Relaxed structures from a DFT study of gaseous CH2Br2; name: dibromomethane

They can include metastable forms and fragments. An ion may have rearranged or come apart. Learned potentials proposed many of the starting structures.

The neutral form of CH2Br2 (2 Br, 1 C and 2 H atoms, singlet), relaxed in ωB97X-D3(BJ):
5
pbc="F F F"
C 0.035 -0.098 -0.149
H 0.235 -1.163 -0.143
H 0.065 0.311 -1.152
Br 1.393 0.77 0.89
Br -1.728 0.18 0.554

The cation of CH2Br2 (2 Br, 1 C and 2 H atoms, charge +1, doublet), relaxed in ωB97X-D3(BJ):
5
pbc="F F F"
C -0.037 -0.185 -0.245
H -0.005 -1.266 -0.152
H -0.198 0.212 -1.242
Br 1.471 0.637 0.608
Br -1.231 0.603 1.032

The anion of CH2Br2 (2 Br, 1 C and 2 H atoms, charge -1, doublet), relaxed in ωB97X-D3(BJ):
5
pbc="F F F"
C 0.415 -0.032 -0.469
H -0.361 -0.075 0.293
H 0.449 0.693 -1.268
Br 1.979 -1.01 -0.217
Br -2.482 0.425 1.661
